Relaxed surfaces of S (R-3)

Miller indices refer to the conventional cell with roughly a = 10.8 Å, c = 4.2 Å. A slab's termination, or an adsorbate's site, needn't be the most stable one. Unless it was free, the lattice is the bulk crystal's, which may come from another functional.

A (10-11) slab (S24), relaxed in r2SCAN+D4:
24
Lattice="6.3708 0 0 -2.7169 5.7624 0 0 0 27.1094" pbc="T T F"
S 1.104 4.086 6.751
S 4.17 3.182 7.167
S 2.232 2.473 7.367
S 5.921 0.361 8.106
S 1.272 5.418 8.321
S -2.023 4.514 8.732
S 0.147 2.568 10.652
S 3.23 1.678 11.055
S 1.299 0.976 11.293
S 2.268 4.634 11.957
S 0.337 3.932 12.193
S 3.421 3.042 12.597
S 5.573 1.095 14.512
S 2.286 0.205 14.917
S -2.361 5.265 15.153
S 1.324 3.161 15.816
S -0.607 2.459 16.054
S 2.476 1.569 16.457
S 1.929 5.385 18.377
S -1.366 4.481 18.789
S 3.073 3.775 19.003
S 0.391 1.664 19.742
S 4.824 0.955 19.942
S 1.519 0.051 20.358

A (01-12) slab (S36), relaxed in r2SCAN+D4:
36
Lattice="6.3708 0 0 0 10.7607 0 0 0 25.5677" pbc="T T F"
S 1.084 4.782 6.732
S 3.186 7.171 7.233
S 4.147 4.102 7.482
S 1.245 6.621 7.669
S 2.203 3.527 7.92
S 4.318 5.925 8.433
S 3.806 10.198 8.845
S 5.922 1.825 9.342
S 0.515 9.505 9.53
S 3.994 1.251 9.818
S 4.955 8.93 10.004
S 0.707 0.56 10.499
S 0.142 4.81 10.926
S 2.262 7.206 11.403
S 3.225 4.125 11.627
S 0.331 6.637 11.874
S 1.294 3.555 12.097
S 3.415 5.952 12.575
S 2.862 10.189 12.993
S 4.983 1.825 13.471
S 5.946 9.504 13.693
S 3.052 1.255 13.941
S 4.015 8.935 14.165
S 6.135 0.57 14.642
S 5.569 4.82 15.069
S 1.322 7.211 15.564
S 2.283 4.129 15.749
S 5.762 6.636 16.037
S 0.354 3.555 16.226
S 2.471 5.943 16.722
S 1.959 10.216 17.134
S 4.074 1.853 17.648
S 5.031 9.52 17.898
S 2.129 1.278 18.086
S 3.091 8.97 18.335
S 5.193 0.598 18.836

A (4-1-32) slab (S42), relaxed in r2SCAN+D4:
42
Lattice="6.3708 0 0 1.8739 13.5613 0 0 0 25.428" pbc="T T F"
S 2.496 10.941 6.768
S 5.806 11.964 6.954
S 7.751 12.663 6.956
S 5.254 5.402 8.405
S 2.183 6.375 8.541
S 4.117 7.119 8.522
S 6.766 9.355 8.625
S 2.336 10.073 8.636
S 5.634 11.077 8.814
S 3.505 13.49 10.039
S 4.928 0.902 10.186
S 0.491 1.644 10.168
S 3.162 3.838 10.296
S 5.09 4.584 10.295
S 2.011 5.557 10.426
S 6.228 7.983 11.712
S 3.145 8.957 11.848
S 5.077 9.692 11.875
S 7.776 11.91 11.92
S 3.335 12.65 11.92
S 4.755 0.068 12.062
S 2.553 2.443 13.366
S 5.846 3.423 13.508
S 1.405 4.162 13.508
S 4.105 6.38 13.553
S 6.036 7.116 13.58
S 2.954 8.09 13.716
S 7.171 10.516 15.002
S 4.092 11.489 15.133
S 6.019 12.235 15.132
S 2.38 1.609 15.242
S 0.445 0.867 15.26
S 5.676 2.582 15.389
S 3.548 4.995 16.614
S 6.845 6 16.792
S 2.416 6.717 16.803
S 5.064 8.953 16.906
S 6.998 9.698 16.887
S 3.928 10.671 17.023
S 1.43 3.41 18.472
S 3.375 4.109 18.474
S 6.686 5.132 18.66

A (02-21) slab (S30), relaxed in r2SCAN+D4:
30
Lattice="6.8232 0 0 -1.662 6.6177 0 0 0 29.1777" pbc="T T F"
S 3.654 5.688 6.763
S 5.285 4.814 7.675
S 4.581 2.946 8.201
S 2.381 6.097 8.336
S 1.686 4.219 8.869
S 3.323 3.352 9.791
S 0.278 1.264 9.94
S 1.897 0.377 10.869
S -0.496 5.138 11.4
S 5.839 1.706 11.514
S 3.446 6.463 12.054
S 5.065 5.575 12.98
S 2.014 3.508 13.062
S 3.639 2.626 13.987
S 2.915 0.768 14.531
S 0.759 3.943 14.647
S 0.036 2.085 15.191
S 1.661 1.203 16.116
S 3.771 5.754 16.197
S 5.389 4.866 17.123
S 4.658 3.006 17.664
S 2.509 6.191 17.778
S 1.778 4.334 18.309
S 3.397 3.447 19.238
S 0.352 1.36 19.387
S 1.988 0.492 20.309
S -0.368 5.232 20.841
S 5.916 1.765 20.977
S 3.55 6.515 21.503
S 5.182 5.641 22.415

A (3-1-21) slab (S30), relaxed in r2SCAN+D4:
30
Lattice="6.3708 0 0 -1.78 8.2014 0 0 0 26.7334" pbc="T T F"
S 4.114 6.49 6.804
S 2.17 5.805 6.939
S 5.229 4.766 6.97
S 1.992 5.31 8.94
S 5.065 4.297 8.974
S 3.125 3.586 9.104
S 0.487 1.419 9.443
S 4.924 0.693 9.609
S -0.153 7.915 9.663
S 4.748 0.257 11.616
S -0.322 7.476 11.675
S 4.12 6.749 11.826
S 1.423 4.578 12.225
S -0.509 3.848 12.336
S 2.575 2.871 12.398
S -0.701 3.358 14.336
S 2.383 2.381 14.397
S 0.451 1.651 14.508
S 2.344 7.682 14.907
S 3.496 5.972 15.117
S 0.416 6.954 15.058
S 3.321 5.536 17.124
S 0.247 6.515 17.07
S 1.387 4.81 17.29
S 5.119 2.643 17.629
S -0.118 0.919 17.793
S 3.179 1.932 17.76
S 6.075 0.424 19.794
S 3.015 1.463 19.763
S 2.351 7.94 19.929

A (21-31) slab (S30), relaxed in r2SCAN+D4:
30
Lattice="6.3708 0 0 1.78 8.2014 0 0 0 27.6365" pbc="T T F"
S 2.38 2.1 6.785
S 6.801 2.051 7.468
S 0.252 0.126 8.199
S 3.486 2.151 8.522
S 3.309 0.224 9.248
S 1.335 5.16 9.49
S 1.357 0.184 9.944
S 5.766 5.148 10.19
S 5.58 3.241 10.985
S 2.476 5.253 11.208
S 2.29 3.345 11.983
S 4.992 0.099 12.216
S 6.72 3.33 12.703
S 3.055 0.086 12.939
S 4.639 6.375 13.7
S 6.135 0.167 13.936
S 7.719 6.455 14.697
S 4.054 3.211 14.933
S 5.782 6.442 15.42
S 2.113 3.196 15.653
S 1.927 1.288 16.428
S 5.194 3.3 16.651
S 5.008 1.393 17.446
S 3.046 6.357 17.692
S 3.068 1.381 18.146
S 7.465 6.317 18.388
S 7.288 4.39 19.114
S 4.151 6.415 19.437
S 3.972 4.49 20.168
S 2.023 4.441 20.851

A (11-20) slab (S24), relaxed in r2SCAN+D4:
24
Lattice="4.2317 0 0 1.4106 6.2127 0 0 0 33.3929" pbc="T T F"
S 5.166 5.799 6.794
S 0.378 1.386 7.342
S 1.844 4.439 8.046
S 3.739 1.769 9.178
S 5.192 4.816 9.874
S 0.418 0.398 10.431
S 2.366 2.709 12.181
S 3.252 4.49 12.746
S 3.255 1.326 13.433
S 2.374 4.885 14.575
S 2.375 1.722 15.262
S 3.262 3.502 15.828
S 5.201 5.817 17.565
S 0.446 1.384 18.131
S 1.858 4.434 18.818
S 3.798 1.78 19.96
S 5.211 4.829 20.647
S 0.455 0.398 21.212
S 2.403 2.708 22.961
S 3.271 4.503 23.518
S 3.313 1.337 24.214
S 2.387 4.88 25.347
S 2.443 1.721 26.051
S 3.297 3.52 26.599

A (4-3-11) slab (S36), relaxed in r2SCAN+D4:
36
Lattice="6.8232 0 0 -0.0876 9.3985 0 0 0 27.8036" pbc="T T F"
S 0.471 9.224 6.779
S 1.799 1.432 7.147
S 3.434 0.563 8.052
S 6.574 8.739 8.653
S 5.616 3.167 8.966
S 0.069 4.741 9.366
S 1.398 7.879 9.567
S 2.726 0.094 9.938
S 1.693 3.829 10.253
S 4.908 2.648 10.838
S 3.923 6.306 11.235
S 6.542 1.733 11.718
S 5.166 7.901 11.66
S 0.982 3.318 12.126
S -0.031 6.991 12.548
S 3.188 5.783 13.092
S 2.242 0.089 13.39
S 3.495 1.68 13.807
S 4.815 4.876 13.997
S 6.067 6.467 14.414
S 5.122 0.773 14.711
S 1.43 8.964 15.255
S 0.505 3.237 15.678
S 1.768 4.823 16.086
S 3.056 8.053 16.144
S 4.387 0.25 16.569
S 3.402 3.908 16.966
S 6.617 2.727 17.55
S 5.584 6.462 17.866
S 0.001 8.075 18.236
S 1.417 1.815 18.437
S 2.694 3.389 18.837
S 1.649 7.215 19.151
S 4.875 5.993 19.752
S 6.511 5.124 20.657
S 0.928 6.731 21.025

A (13-41) slab (S36), relaxed in r2SCAN+D4:
36
Lattice="6.8232 0 0 0.0876 9.3985 0 0 0 28.2715" pbc="T T F"
S 0.237 3.706 6.732
S 1.875 3.209 7.885
S 5.812 4.668 8.062
S 2.002 6.992 8.979
S 1.163 1.663 9.05
S 5.102 3.117 9.235
S 3.623 6.49 10.15
S 0.711 7.907 10.307
S 6.742 2.622 10.396
S 3.686 0.722 11.227
S 2.924 4.899 11.268
S 6.841 6.321 11.443
S 5.31 0.205 12.397
S 2.428 1.671 12.561
S 1.648 5.821 12.612
S 5.429 3.894 13.404
S 4.67 8.034 13.529
S 1.699 0.102 13.697
S 0.226 3.374 14.575
S 4.166 4.84 14.742
S 3.407 8.98 14.867
S 6.32 1.805 15.711
S 0.365 7.053 15.66
S 3.438 3.271 15.875
S 1.995 6.553 16.828
S 5.062 2.754 17.045
S 5.911 7.975 17.004
S 2.006 0.854 17.875
S 1.302 4.967 17.965
S 5.213 6.384 18.122
S 3.646 0.359 19.037
S 0.762 1.812 19.221
S 6.834 5.882 19.293
S 3.024 8.206 20.209
S 0.05 0.267 20.387
S 1.776 9.169 21.539

A (40-41) slab (S42), relaxed in r2SCAN+D4:
42
Lattice="8.3924 0 0 1.4937 8.2584 0 0 0 28.6966" pbc="T T F"
S 8.703 1.944 6.822
S 2.244 8.187 6.895
S 4.157 8.143 7.665
S 8.414 2.428 8.803
S 7.8 5.842 8.897
S 7.394 7.863 8.869
S 1.943 2.402 9.573
S 2.372 0.38 9.655
S 1.316 5.778 9.7
S 4.558 5.44 10.847
S 5.577 0.058 10.857
S 4.99 3.423 10.888
S 7.486 0.001 11.65
S 6.888 3.38 11.719
S 9.4 6.23 11.689
S 4.22 5.907 12.831
S 1.684 3.042 12.925
S 2.111 1.021 13.004
S 6.121 5.87 13.642
S 6.553 3.845 13.701
S 4.025 0.982 13.787
S 1.38 3.533 14.909
S 7.245 0.67 14.996
S 9.17 6.904 15.054
S 3.294 3.494 15.693
S 3.721 1.473 15.772
S 2.679 6.866 15.865
S 6.909 1.135 16.977
S 6.312 4.514 17.047
S 5.891 6.544 17.008
S 0.415 1.092 17.808
S 8.22 4.457 17.839
S 2.341 7.333 17.85
S 3.033 4.135 19.042
S 5.583 6.996 18.996
S 3.462 2.113 19.123
S 7.897 4.911 19.828
S 7.491 6.931 19.799
S 5.383 2.087 19.894
S 2.741 4.63 21.032
S 4.655 4.587 21.802
S 5.094 2.571 21.875

A (52-70) slab (S54), relaxed in r2SCAN+D4:
54
Lattice="4.2317 0 0 1.4106 22.4001 0 0 0 28.893" pbc="T T F"
S 1.743 21.552 6.808
S 3.685 1.014 6.939
S 3.251 15.52 8.331
S 2.391 17.396 8.424
S 5.121 20.526 8.379
S 0.359 1.857 8.59
S 4.701 9.529 9.782
S 3.84 11.403 9.898
S 2.343 14.505 9.876
S 1.807 21.356 10.034
S 3.26 18.217 10.112
S 3.74 0.819 10.166
S 1.939 3.496 11.245
S 1.067 5.363 11.333
S 3.791 8.49 11.311
S 4.705 12.202 11.599
S 3.226 15.315 11.559
S 2.354 17.19 11.662
S 1.022 2.457 12.778
S 4.663 19.84 12.775
S 3.78 21.705 12.891
S 1.919 6.186 13.032
S 4.667 9.283 13.007
S 3.793 11.155 13.131
S 1.818 13.804 14.327
S 3.786 18.811 14.339
S 5.167 15.673 14.426
S 1.886 3.281 14.467
S 3.267 0.143 14.554
S 1.003 5.15 14.566
S 3.259 7.799 15.762
S 2.385 9.671 15.887
S 0.903 12.767 15.861
S 4.683 19.649 16.002
S 1.799 16.496 16.115
S 3.801 21.514 16.118
S 0.467 1.764 17.231
S 3.827 3.638 17.334
S 2.348 6.752 17.294
S 3.262 10.464 17.582
S 1.754 13.591 17.56
S 5.114 15.458 17.648
S 3.313 18.134 18.727
S 3.793 0.737 18.781
S 2.425 19.998 18.859
S 0.478 4.449 19.017
S 3.213 7.551 18.995
S 2.352 9.425 19.111
S 2.462 17.097 20.303
S 0.43 1.558 20.469
S 3.342 20.828 20.514
S 3.801 3.433 20.562
S 3.367 17.94 21.954
S 2.489 19.802 22.085

A (41-50) slab (S42), relaxed in r2SCAN+D4:
42
Lattice="4.2317 0 0 -1.4106 16.4372 0 0 0 29.0795" pbc="T T F"
S 3.147 8.419 6.849
S 2.267 10.285 6.82
S 3.173 11.268 8.392
S 2.295 7.531 8.503
S 3.804 4.417 8.823
S 0.439 2.544 8.891
S 3.212 8.502 10.081
S 2.322 10.369 10.052
S 0.439 5.384 10.434
S 3.765 1.66 10.517
S -0.357 14.997 10.824
S 0.52 13.131 10.9
S 0.413 2.616 12.123
S 3.768 4.491 12.065
S 0.49 15.969 12.444
S -0.397 12.228 12.516
S 1.842 7.238 12.947
S 0.959 9.106 12.901
S 0.463 13.199 14.127
S -0.424 15.067 14.062
S 1.856 10.087 14.484
S 0.965 6.35 14.595
S 3.245 1.37 15.018
S 2.358 3.239 14.953
S 0.979 9.199 16.132
S 1.863 7.331 16.178
S 2.331 0.468 16.635
S 3.219 4.209 16.564
S -0.946 11.947 17.014
S 2.408 13.821 16.956
S 2.302 3.306 18.18
S 3.178 1.44 18.256
S 2.382 11.053 18.646
S -0.944 14.778 18.563
S 0.499 6.068 19.028
S -0.391 7.936 18.999
S 2.382 13.893 20.189
S -0.983 12.02 20.257
S 0.526 8.906 20.577
S -0.351 5.169 20.688
S -0.326 8.018 22.23
S 0.554 6.153 22.26

A (10-10) slab (S30), relaxed in r2SCAN+D4:
30
Lattice="4.2317 0 0 0 10.7607 0 0 0 29.5832" pbc="T T F"
S 3.678 5.962 6.817
S 0.332 4.137 7.192
S 0.347 7.223 8.179
S 3.714 3.567 8.981
S 1.023 0.57 9.875
S 3.73 6.645 9.976
S 1.905 9.516 10.302
S 0.393 4.818 10.353
S 1.872 1.834 11.279
S 0.992 8.935 12.062
S 0.966 1.255 13.043
S 2.371 5.946 13.015
S 3.258 4.122 13.411
S 1.854 10.194 13.458
S 3.263 7.207 14.39
S 2.379 3.554 15.194
S 3.788 0.567 16.125
S 2.385 6.639 16.173
S 0.445 9.505 16.54
S 3.271 4.815 16.568
S 0.418 1.826 17.521
S 3.77 8.926 18.304
S 1.017 5.942 19.231
S 3.738 1.245 19.281
S 1.912 4.116 19.607
S 0.388 10.19 19.708
S 1.928 7.193 20.602
S 1.063 3.538 21.404
S 1.078 6.624 22.391
S 1.964 4.798 22.766

A (14-50) slab (S42), relaxed in r2SCAN+D4:
42
Lattice="4.2317 0 0 1.4106 16.4372 0 0 0 29.5109" pbc="T T F"
S 5.06 13.153 6.809
S 1.721 11.435 7.521
S 1.726 14.652 7.906
S 0.936 2.571 8.838
S 5.106 11.212 9.387
S 1.838 0.87 9.571
S 5.114 14.423 9.782
S 1.802 4.085 9.944
S 1.783 12.703 10.496
S 2.437 8.436 10.83
S 0.957 0.632 11.425
S 3.325 6.737 11.592
S 0.933 3.849 11.806
S 3.281 9.945 11.97
S 1.836 2.139 12.538
S 3.774 14.312 12.906
S 2.412 6.494 13.429
S 4.667 12.595 13.632
S 2.376 9.705 13.811
S 4.666 15.81 14.018
S 3.27 7.997 14.561
S 3.783 3.744 14.95
S 3.797 12.368 15.493
S 0.445 2.035 15.7
S 3.796 15.583 15.879
S 4.641 5.247 16.082
S 4.689 13.866 16.605
S 0.985 9.602 16.973
S 3.772 1.796 17.541
S 1.889 7.891 17.705
S 3.728 5.004 17.919
S 1.864 11.109 18.086
S 0.384 3.305 18.681
S 2.449 15.475 19.015
S 1.019 7.656 19.567
S 3.35 13.755 19.729
S 0.983 10.871 19.94
S 1.946 0.529 20.124
S 1.885 9.17 20.673
S 2.505 13.526 21.605
S 1.1 0.306 21.99
S 3.403 15.025 22.702
